Relaxed surfaces of ScPd2Zr2 (I4/mmm)

Miller indices refer to the conventional cell with roughly a = 3.3 Å, c = 17.2 Å. A slab's termination, or an adsorbate's site, needn't be the most stable one. Unless it was free, the lattice is the bulk crystal's, which may come from another functional.

A (105) slab (12 Pd, 6 Sc and 12 Zr atoms), relaxed in PBEsol:
30
Lattice="3.2887 0 0 -1.6444 11.911 0 0 0 27.1051" pbc="T T F"
Zr 0 2.242 7.514
Zr 1.644 4.896 7.625
Sc 1.644 9.482 7.553
Pd 0 11.807 7.737
Pd 0 7.241 7.925
Pd 0 4.89 9.829
Pd 0 9.561 9.865
Zr 1.644 11.9 9.868
Zr 1.644 2.612 10.039
Sc 1.644 7.264 10.03
Sc 1.644 5.065 12.32
Zr 1.644 9.723 12.264
Zr 1.644 0.422 12.435
Pd 0 7.391 12.378
Pd 0 2.807 12.5
Pd 0 5.125 14.605
Pd 0 0.541 14.727
Zr 1.644 7.509 14.67
Sc 1.644 2.866 14.785
Zr 0 10.12 14.841
Sc 1.644 0.668 17.075
Zr 1.644 5.319 17.066
Zr 0 7.943 17.237
Pd 1.644 10.281 17.24
Pd 0 3.042 17.276
Pd 0 0.69 19.18
Pd 1.644 8.036 19.368
Zr 1.644 3.036 19.48
Zr 0 5.689 19.591
Sc 0 10.36 19.552

A (215) slab (16 Pd, 8 Sc and 16 Zr atoms), relaxed in PBEsol:
40
Lattice="7.3538 0 0 -3.6769 9.3699 0 0 0 24.5873" pbc="T T F"
Sc 4.495 0.553 7.568
Zr 3.603 6.549 7.65
Pd -1.362 8.039 7.743
Zr 1.533 4.107 7.812
Pd -0.739 2.355 7.902
Sc 1.426 1.061 8.781
Pd 3.69 2.788 8.887
Zr -1.516 4.755 8.947
Zr 0.752 6.812 8.855
Pd 2.818 8.704 8.982
Pd 3.754 0.02 10.143
Zr -2.173 7.513 10.21
Sc 5.911 1.751 10.313
Zr 2.987 5.354 10.332
Pd 0.709 3.582 10.356
Pd 0.782 0.56 11.499
Sc 2.926 2.329 11.525
Pd 5.249 4.085 11.63
Zr 2.191 8.074 11.574
Zr 0.012 5.913 11.685
Zr -0.747 8.651 12.902
Pd 5.047 1.11 12.958
Zr 4.427 6.49 13.013
Sc 0.015 2.865 13.062
Pd 2.16 4.634 13.089
Pd 2.233 1.612 14.231
Sc 4.384 3.443 14.275
Zr 3.631 9.21 14.256
Pd -0.812 5.175 14.444
Zr 1.438 7.051 14.377
Zr 4.458 0.439 15.641
Pd 3.8 5.86 15.606
Pd -0.749 2.406 15.7
Zr -1.487 7.752 15.732
Sc 1.516 4.133 15.806
Pd 3.681 2.839 16.685
Zr 1.409 1.087 16.775
Pd 0.626 6.525 16.844
Zr 3.015 8.015 16.937
Sc -1.554 4.641 17.02

A (110) slab (12 Pd, 6 Sc and 12 Zr atoms), relaxed in PBEsol:
30
Lattice="4.6509 0 0 -2.3255 8.6183 0 0 0 26.6273" pbc="T T F"
Sc 0 0 7.374
Zr 0 3.216 7.622
Zr 2.325 5.402 7.622
Pd 2.325 1.651 7.658
Pd 0 6.967 7.658
Sc 2.325 0 9.804
Pd 0 1.529 9.758
Zr 2.325 3.31 9.84
Zr 0 5.308 9.84
Pd 2.325 7.089 9.758
Sc 0 0 12.146
Pd 2.325 1.593 12.142
Pd 0 7.026 12.142
Zr 0 3.284 12.163
Zr 2.325 5.334 12.163
Sc 2.325 0 14.482
Pd 0 1.593 14.485
Zr 2.325 3.284 14.465
Zr 0 5.334 14.465
Pd 2.325 7.026 14.485
Sc 0 0 16.823
Zr 0 3.31 16.787
Zr 2.325 5.308 16.787
Pd 2.325 1.529 16.87
Pd 0 7.089 16.87
Pd 0 1.651 18.969
Zr 2.325 3.216 19.005
Zr 0 5.402 19.005
Pd 2.325 6.967 18.969
Sc 2.325 0 19.253

A (1 1 10) slab (16 Pd, 8 Sc and 16 Zr atoms), relaxed in PBEsol:
40
Lattice="4.6509 0 0 0 14.4731 0 0 0 24.9345" pbc="T T F"
Zr 0 1.952 7.518
Sc 0 10.779 7.675
Pd 0 13.6 7.82
Zr 0 5.041 7.926
Pd 0 7.909 8.036
Zr 2.325 0.076 8.817
Sc 2.325 8.827 8.947
Zr 2.325 3.157 9.026
Pd 2.325 11.626 8.959
Pd 2.325 6.03 9.187
Pd 0 9.919 10.292
Zr 0 12.715 10.294
Zr 0 1.342 10.471
Pd 0 4.198 10.471
Sc 0 7.027 10.464
Zr 2.325 10.842 11.644
Pd 2.325 8.018 11.676
Pd 2.325 2.375 11.781
Sc 2.325 5.147 11.76
Zr 2.325 13.933 11.865
Zr 0 8.936 13.07
Sc 0 3.248 13.175
Pd 0 6.02 13.153
Pd 0 0.378 13.258
Zr 0 12.026 13.291
Sc 2.325 1.369 14.47
Pd 2.325 4.198 14.464
Zr 2.325 7.054 14.463
Zr 2.325 10.153 14.64
Pd 2.325 12.949 14.643
Pd 0 2.366 15.748
Zr 0 5.239 15.909
Pd 0 11.243 15.975
Sc 0 14.042 15.987
Zr 0 8.32 16.118
Pd 2.325 0.486 16.898
Zr 2.325 3.355 17.008
Pd 2.325 9.268 17.114
Sc 2.325 12.089 17.26
Zr 2.325 6.444 17.417

A (325) slab (24 Pd, 12 Sc and 24 Zr atoms), relaxed in PBEsol:
60
Lattice="8.9265 0 0 0.6058 11.8421 0 0 0 24.7764" pbc="T T F"
Sc 8.825 4.63 7.562
Pd 1.767 2.384 7.696
Zr 3.544 11.654 7.72
Zr 5.732 9.298 7.837
Pd 7.438 7.033 7.885
Zr 3.149 4.472 8.431
Sc 8.935 9.196 8.385
Zr 5.116 1.955 8.506
Pd 1.469 6.661 8.555
Pd 7.264 11.431 8.673
Sc 8.363 1.749 9.075
Pd 6.752 4.149 9.22
Zr 3.115 8.9 9.219
Zr 5.173 6.632 9.398
Pd 1.561 11.254 9.414
Pd 0.92 4.069 10.045
Zr 2.572 1.734 10.158
Sc 8.312 6.441 10.236
Pd 6.887 8.826 10.317
Zr 5.04 11.124 10.277
Pd 6.191 1.585 10.952
Zr 2.556 6.254 11.034
Pd 0.908 8.682 11.05
Zr 4.531 3.906 11.054
Sc 8.271 11.011 11.129
Pd 0.269 1.435 11.743
Sc 7.704 3.723 11.839
Pd 6.131 6.139 11.956
Zr 4.487 8.468 11.969
Zr 2.502 10.834 11.955
Zr 4.002 1.163 12.821
Zr 2.016 3.529 12.807
Pd 0.372 5.858 12.82
Sc 7.726 8.274 12.937
Pd 6.234 10.562 13.033
Sc 7.159 0.986 13.648
Pd 5.595 3.315 13.727
Zr 3.947 5.743 13.743
Zr 1.972 8.091 13.723
Pd 9.239 10.412 13.825
Zr 1.463 0.873 14.5
Pd 8.543 3.171 14.459
Sc 7.118 5.556 14.54
Zr 3.931 10.263 14.618
Pd 5.584 7.928 14.731
Pd 4.943 0.743 15.362
Zr 1.33 5.365 15.378
Zr 3.388 3.097 15.557
Pd 8.678 7.848 15.556
Sc 7.067 10.248 15.702
Pd 8.166 0.566 16.103
Pd 5.034 5.336 16.221
Zr 3.354 7.525 16.346
Zr 1.387 10.042 16.271
Sc 6.495 2.801 16.392
Zr 0.771 2.699 16.94
Pd 7.992 4.964 16.891
Zr 2.959 0.343 17.057
Pd 4.737 9.613 17.08
Sc 6.604 7.367 17.215

A (3 1 10) slab (24 Pd, 12 Sc and 24 Zr atoms), relaxed in PBEsol:
60
Lattice="10.0655 0 0 0 10.3998 0 0 0 24.9501" pbc="T T F"
Zr 2.582 10.293 7.637
Sc 8.962 4.265 7.691
Pd 0.828 2.139 7.814
Zr 5.059 8.337 7.91
Pd 6.989 6.185 8.005
Sc 8.422 1.067 8.363
Zr 2.248 7.32 8.406
Zr 4.512 5.223 8.535
Pd 6.631 3.208 8.745
Pd 0.298 9.428 8.659
Pd 5.998 0.112 9.316
Zr 3.993 2.105 9.295
Zr 1.739 4.217 9.292
Sc 7.895 8.329 9.265
Pd 9.823 6.227 9.38
Zr 1.205 1.08 10.218
Pd 9.272 3.106 10.176
Zr 3.436 9.372 10.344
Sc 7.351 5.203 10.383
Pd 5.357 7.143 10.414
Pd 8.68 0.041 10.99
Sc 6.824 2.099 11.147
Pd 4.799 4.193 11.086
Zr 0.614 8.326 11.077
Zr 2.894 6.249 11.226
Pd 4.315 1.225 11.878
Zr 0.071 5.194 11.942
Pd 8.13 7.431 11.899
Sc 6.253 9.419 11.933
Zr 2.387 3.169 12.083
Zr 9.685 2.031 12.867
Zr 1.936 0.006 13.009
Sc 5.819 6.181 13.017
Pd 7.757 3.975 13.072
Pd 3.942 8.168 13.051
Zr 9.178 9.35 13.724
Sc 5.248 3.101 13.804
Pd 7.273 1.007 13.864
Zr 1.393 7.274 13.873
Pd 3.392 5.159 13.96
Pd 6.715 8.457 14.536
Zr 8.636 6.228 14.606
Sc 4.721 10.397 14.567
Zr 0.802 4.12 14.732
Pd 2.8 2.094 14.774
Pd 6.074 5.087 15.634
Pd 2.249 9.373 15.57
Zr 0.268 0.983 15.658
Zr 8.079 3.095 15.656
Sc 4.177 7.27 15.685
Pd 5.441 1.992 16.205
Pd 1.709 6.171 16.291
Zr 7.56 10.376 16.415
Zr 9.824 8.28 16.544
Sc 3.65 4.133 16.587
Pd 5.083 9.414 16.945
Zr 7.013 7.263 17.04
Pd 1.179 3.061 17.136
Sc 3.11 0.935 17.259
Zr 9.49 5.306 17.313

A (318) slab (44 Pd, 22 Sc and 44 Zr atoms), relaxed in PBEsol:
110
Lattice="10.3998 0 0 -4.1599 19.1395 0 0 0 25.3592" pbc="T T F"
Zr 8.282 9.098 7.783
Pd 7.32 1.335 7.958
Sc 9.39 3.17 7.977
Zr 6.29 6.764 7.953
Pd 0.086 10.846 8.143
Sc 2.203 12.727 8.142
Pd 0.942 5.172 8.447
Zr 1.917 0.064 8.535
Zr 3.145 7.094 8.481
Zr 5.247 9.507 8.582
Pd 4.121 14.69 8.62
Zr 6.277 16.557 8.575
Pd 4.291 1.432 8.778
Sc 6.229 3.601 8.859
Sc -0.997 13.276 8.894
Pd 8.387 5.464 9.046
Pd 7.416 11.273 9.025
Zr 3.088 17.141 9.202
Zr 9.342 0.143 9.375
Zr -0.027 7.52 9.397
Pd 1.174 14.991 9.366
Zr 2.128 9.701 9.541
Sc 3.013 3.886 9.551
Pd 0.818 2.17 9.697
Pd 4.062 11.746 9.856
Sc 6.209 13.615 9.882
Pd 4.926 5.73 10.06
Zr -0.035 17.554 10.097
Pd -2.095 15.489 10.16
Zr 6.282 0.682 10.331
Zr 7.294 8.052 10.404
Pd 8.333 2.768 10.5
Zr -0.95 10.246 10.491
Pd 1.123 12.246 10.596
Sc -0.007 4.602 10.799
Pd 2.142 6.449 11.005
Sc 3.14 14.146 10.974
Pd 5.118 16.206 10.956
Zr 3.115 1.12 11.231
Zr -3.111 17.998 11.174
Zr 4.254 8.341 11.253
Pd 5.201 3.096 11.445
Zr 6.248 10.75 11.405
Pd -1.98 12.732 11.465
Sc 7.227 5.09 11.626
Sc 0.039 14.565 11.739
Pd 2.064 16.684 11.723
Pd -0.913 6.86 12.038
Zr 4.141 18.453 12.139
Zr -0.041 1.592 12.193
Pd 2.105 3.549 12.204
Zr 1.094 8.741 12.253
Zr 3.116 11.049 12.342
Sc 4.16 5.425 12.68
Pd 5.102 13.002 12.685
Sc -3.12 14.995 12.68
Pd -0.943 16.988 12.675
Zr 1.043 18.94 13.017
Zr 7.225 2.108 13.106
Pd 6.215 7.301 13.155
Zr 8.36 9.257 13.166
Zr 0.018 11.536 13.221
Pd 9.232 3.989 13.321
Pd 2.096 13.305 13.636
Sc 4.121 15.424 13.62
Sc 1.093 5.76 13.733
Pd 3.119 7.754 13.914
Pd 6.14 17.257 13.894
Zr 2.072 0.1 13.954
Zr 4.066 2.509 14.107
Zr 5.205 9.729 14.129
Zr 7.271 11.991 14.185
Pd 6.177 4.401 14.354
Pd -0.958 13.784 14.403
Sc 1.02 15.843 14.385
Sc 8.326 6.248 14.56
Pd 3.037 17.744 14.763
Zr 9.27 0.604 14.869
Pd -0.013 8.082 14.86
Zr 1.026 2.798 14.955
Zr 2.038 10.168 15.028
Pd 6.255 14.5 15.199
Pd 3.394 5.12 15.3
Zr 4.195 12.435 15.262
Sc -2.049 16.374 15.477
Pd 0.098 18.243 15.503
Pd 7.502 8.68 15.662
Zr 6.191 1.149 15.818
Sc 5.307 6.964 15.808
Zr 8.347 3.33 15.963
Zr -1.023 10.707 15.984
Pd 2.986 14.998 15.994
Zr 1.072 12.849 16.158
Pd -0.067 5.385 16.313
Pd -3.256 18.716 16.334
Sc 2.091 7.248 16.5
Sc 5.157 16.713 16.465
Pd 4.029 9.418 16.581
Pd 0.039 15.299 16.739
Zr 3.073 1.343 16.777
Zr 6.403 10.786 16.824
Zr -2.117 13.432 16.784
Zr 5.175 3.755 16.878
Pd 7.378 5.678 16.912
Pd 8.234 0.004 17.216
Sc 1.957 17.262 17.217
Zr 2.03 4.086 17.406
Sc -1.07 7.679 17.382
Pd 1 9.515 17.401
Zr 0.038 1.752 17.576

A (217) slab (36 Pd, 18 Sc and 36 Zr atoms), relaxed in PBEsol:
90
Lattice="10.0655 0 0 -1.0745 14.6682 0 0 0 26.364" pbc="T T F"
Sc 8.917 14.609 7.671
Pd 8.187 2.001 7.984
Zr 6.346 4.176 8.049
Pd 7.312 9.539 7.975
Zr 5.715 11.667 8.066
Zr 3.264 13.516 8.508
Zr 3.979 6.189 8.566
Sc 0.589 2.992 8.651
Sc -0.019 10.255 8.66
Pd 2.328 0.825 8.783
Pd 2.032 8.296 8.863
Zr 6.857 7.095 9.103
Pd 8.115 12.444 9.068
Pd 8.645 4.911 9.155
Zr 6.029 14.464 9.217
Zr 4.893 1.906 9.552
Zr 4.534 9.142 9.58
Pd 2.423 11.187 9.727
Pd 2.931 3.944 9.82
Sc 1.034 6.043 9.894
Sc 0.557 13.269 10.037
Pd 9.736 0.678 10.228
Pd 9.226 8.127 10.285
Zr 7.769 2.736 10.494
Zr 7.264 10.133 10.478
Zr 5.57 4.858 10.843
Zr 4.946 12.144 10.891
Pd 3.065 14.338 11.119
Pd 3.446 6.882 11.199
Sc 2.124 1.64 11.305
Pd 0.266 3.688 11.349
Sc 1.63 8.977 11.311
Pd -0.289 11.002 11.304
Zr 8.396 5.78 11.711
Zr 7.783 13.109 11.738
Zr 6.583 0.485 12.15
Zr 6.107 7.786 12.064
Pd 4.603 2.505 12.282
Pd 4.073 9.788 12.282
Sc 2.69 4.603 12.497
Sc 2.129 11.944 12.49
Pd 0.83 6.668 12.723
Pd 0.259 14.011 12.736
Zr 9.41 1.424 12.98
Zr 8.895 8.785 12.973
Zr 7.102 3.472 13.384
Zr 6.543 10.78 13.391
Pd 5.113 5.554 13.628
Pd 4.543 12.896 13.641
Sc 3.757 0.294 13.867
Sc 3.243 7.621 13.874
Pd 1.845 2.391 14.082
Pd 1.299 9.777 14.082
Zr -0.136 4.412 14.214
Zr -0.735 11.779 14.3
Zr 7.655 6.455 14.626
Zr 7.042 13.785 14.653
Pd 6.181 1.209 15.015
Sc 4.323 3.256 15.059
Pd 5.661 8.563 15.06
Sc 3.743 10.588 15.053
Pd 2.308 5.226 15.245
Pd 1.926 12.683 15.165
Zr 0.877 0.038 15.521
Zr 0.427 7.42 15.473
Zr 8.744 2.16 15.87
Zr 8.174 9.432 15.886
Pd 6.777 4.218 16.136
Pd 6.212 11.438 16.079
Sc 4.816 6.295 16.327
Pd 3.516 0.953 16.544
Sc 4.339 13.521 16.47
Pd 2.949 8.377 16.637
Zr 1.554 2.991 16.812
Zr 0.839 10.423 16.784
Zr 9.409 5.1 17.147
Pd 6.794 14.654 17.209
Pd 7.323 7.12 17.296
Zr 8.581 12.469 17.261
Pd 3.341 11.269 17.501
Pd 4.119 4.072 17.581
Sc 5.858 1.904 17.713
Sc 5.391 9.31 17.704
Zr 1.394 13.376 17.798
Zr 2.109 6.049 17.856
Zr 0.101 0.72 18.315
Zr -0.342 7.898 18.298
Pd 8.326 2.895 18.38
Pd 8.127 10.026 18.389
Sc 6.521 4.956 18.693

A (001) slab (4 Pd, 2 Sc and 4 Zr atoms), relaxed in PBEsol with the first 4 atoms held:
10
Lattice="3.2887 0 0 0 3.2887 0 0 0 30.6402" pbc="T T F"
Zr 1.644 1.644 12.821
Pd 0 0 14.522
Sc 1.644 1.644 16.118
Pd 0 0 17.715
Sc 0 0 7.539
Pd 1.644 1.644 8.948
Zr 0 0 10.772
Zr 1.644 1.644 19.424
Zr 0 0 21.467
Pd 1.644 1.644 22.858

A (316) slab (22 Pd, 11 Sc and 22 Zr atoms), relaxed in PBEsol:
55
Lattice="10.0655 0 0 4.2981 9.4701 0 0 0 25.6477" pbc="T T F"
Pd 2.998 5.525 7.808
Sc 12.263 8.171 7.959
Zr 7.827 6.861 8.121
Zr 2.011 0.092 8.265
Pd 6.983 1.275 8.616
Pd 1.723 2.822 8.651
Zr 6.099 3.988 8.722
Sc 10.624 5.441 8.895
Zr 5.016 6.833 9.108
Pd 9.869 8.175 9.257
Sc 9.069 2.636 9.618
Pd 14.078 9.371 9.582
Zr 4.489 1.349 9.729
Zr 3.426 4.228 10.119
Pd 8.08 5.138 10.155
Pd 12.388 6.961 10.43
Zr 7.227 8.169 10.781
Sc 7.325 0.094 10.904
Zr 1.722 1.527 11.023
Pd 6.52 2.781 11.262
Pd 10.873 4.28 11.365
Zr 5.726 5.417 11.733
Sc 9.956 6.851 11.781
Zr 4.41 8.229 12.017
Pd 9.262 1.537 12.196
Pd 4.982 0.189 12.283
Zr 4.039 2.746 12.703
Sc 8.454 4.158 12.824
Zr 2.803 5.57 12.944
Pd 11.926 8.126 13.365
Pd 7.645 6.779 13.451
Zr 2.432 0.087 13.631
Sc 6.951 1.465 13.867
Zr 11.181 2.899 13.915
Pd 6.034 4.035 14.283
Pd 10.388 5.535 14.386
Zr 5.12 6.788 14.624
Sc 9.582 8.222 14.744
Zr 9.68 0.146 14.866
Pd 4.519 1.354 15.218
Pd 8.827 3.177 15.492
Zr 3.416 4.087 15.529
Zr 12.418 6.967 15.918
Sc 7.838 5.68 16.03
Pd 7.127 8.415 16.066
Pd 7.039 0.141 16.39
Zr 1.826 1.482 16.54
Sc 6.283 2.875 16.753
Zr 10.808 4.328 16.926
Pd 5.119 5.493 16.997
Pd 9.924 7.041 17.032
Zr 4.83 8.223 17.383
Zr 9.081 1.454 17.527
Sc 4.644 0.144 17.689
Pd 3.844 2.79 17.84

A (323) slab (24 Pd, 12 Sc and 24 Zr atoms), relaxed in PBEsol:
60
Lattice="10.0655 0 0 -4.1556 10.2799 0 0 0 25.677" pbc="T T F"
Zr -1.545 8.886 7.754
Pd 2.794 1.304 7.857
Sc 2.067 4.158 7.904
Pd 1.93 6.919 8.315
Zr 1.392 9.693 8.356
Zr 4.989 2.526 8.535
Pd 4.464 5.248 8.748
Sc 4.314 8.114 8.709
Pd 7.963 0.589 9.139
Zr 7.877 3.378 9.297
Zr 7.036 6.387 9.344
Sc 0.521 1.607 9.429
Pd -3.353 9.101 9.662
Pd 0.272 4.466 9.893
Zr -0.201 7.399 9.988
Pd 2.893 3.053 10.242
Zr 3.374 0.184 10.269
Sc 2.654 5.862 10.632
Pd 2.345 8.66 10.695
Zr 6.149 1.225 11.031
Zr 5.478 4.234 11.103
Pd 5.08 7.138 11.258
Sc 4.768 9.854 11.514
Pd 8.787 2.38 11.623
Zr -1.771 5.196 11.851
Pd 1.293 0.825 12.033
Zr -2.406 8.197 12.044
Sc 1.108 3.577 12.344
Pd 0.679 6.39 12.51
Zr 0.447 9.204 12.768
Zr 3.851 2.002 12.909
Pd 3.619 4.817 13.167
Sc 3.19 7.63 13.333
Pd 7.161 0.102 13.645
Zr 6.704 3.009 13.633
Zr 6.069 6.011 13.826
Pd 5.576 8.826 14.054
Sc -0.47 1.353 14.163
Pd -0.782 4.069 14.419
Zr -1.179 6.972 14.574
Zr -1.851 9.981 14.646
Pd 1.953 2.546 14.982
Sc 1.644 5.345 15.045
Zr 5.08 0.742 15.408
Pd 1.405 8.153 15.435
Zr 4.499 3.808 15.689
Pd 4.026 6.74 15.784
Pd 7.651 2.105 16.015
Sc 3.777 9.6 16.248
Zr 7.327 4.819 16.333
Zr 6.487 7.828 16.381
Pd 0.491 0.337 16.538
Pd -0.166 5.959 16.929
Sc -0.015 3.092 16.968
Zr -0.691 8.68 17.142
Zr 2.906 1.514 17.321
Pd 2.368 4.287 17.362
Sc 2.231 7.048 17.773
Pd 1.504 9.902 17.82
Zr 5.843 2.321 17.923

A (318) slab (22 Pd, 11 Sc and 22 Zr atoms), relaxed in PBEsol with the first 21 atoms held:
55
Lattice="10.0655 0 0 -3.2236 9.8876 0 0 0 25.1052" pbc="T T F"
Pd 4.985 7.095 10.564
Sc 2.544 8.486 10.806
Pd 0.102 9.878 11.049
Zr 0.795 1.353 11.246
Zr 8.053 2.626 11.303
Pd 5.522 3.988 11.5
Sc 3.081 5.38 11.743
Pd 0.64 6.772 11.986
Zr -1.891 8.134 12.183
Zr 5.367 9.407 12.24
Pd 6.06 0.882 12.437
Sc 3.618 2.274 12.68
Pd 1.177 3.665 12.922
Zr -1.354 5.028 13.119
Zr 5.904 6.3 13.176
Pd 3.373 7.663 13.374
Sc 0.932 9.055 13.616
Pd 1.714 0.559 13.859
Zr 9.249 1.921 14.056
Zr 6.441 3.194 14.113
Pd 3.911 4.557 14.31
Zr -1.035 5.037 7.716
Zr 1.794 3.942 7.806
Pd 6.661 6.575 8.049
Sc 4.193 7.96 8.037
Zr 2.416 0.77 8.474
Zr -0.436 2.037 8.504
Pd 1.708 9.199 8.471
Pd 7.231 3.504 8.921
Sc 4.737 4.808 8.913
Pd 2.34 6.271 9.103
Zr -0.252 7.537 9.375
Zr 7.046 8.868 9.437
Pd 7.789 0.25 9.714
Sc 5.322 1.652 9.705
Pd 2.905 2.942 10.073
Zr 0.242 4.439 10.334
Zr 7.518 5.76 10.413
Sc 1.486 5.955 14.503
Pd -0.992 7.322 14.793
Zr 6.564 8.689 14.961
Zr 6.953 0.109 15.093
Pd 4.367 1.494 15.227
Sc 1.865 2.849 15.593
Pd -0.532 4.382 15.64
Zr 7.021 5.596 15.935
Zr 4.298 6.917 16.003
Pd 1.668 8.151 15.994
Sc -0.631 9.65 16.447
Pd -0.036 0.971 16.464
Zr 7.816 2.681 16.729
Zr 4.762 3.765 16.753
Pd 2.329 5.188 16.816
Sc -0.115 6.482 17.292
Pd -2.457 7.909 17.31
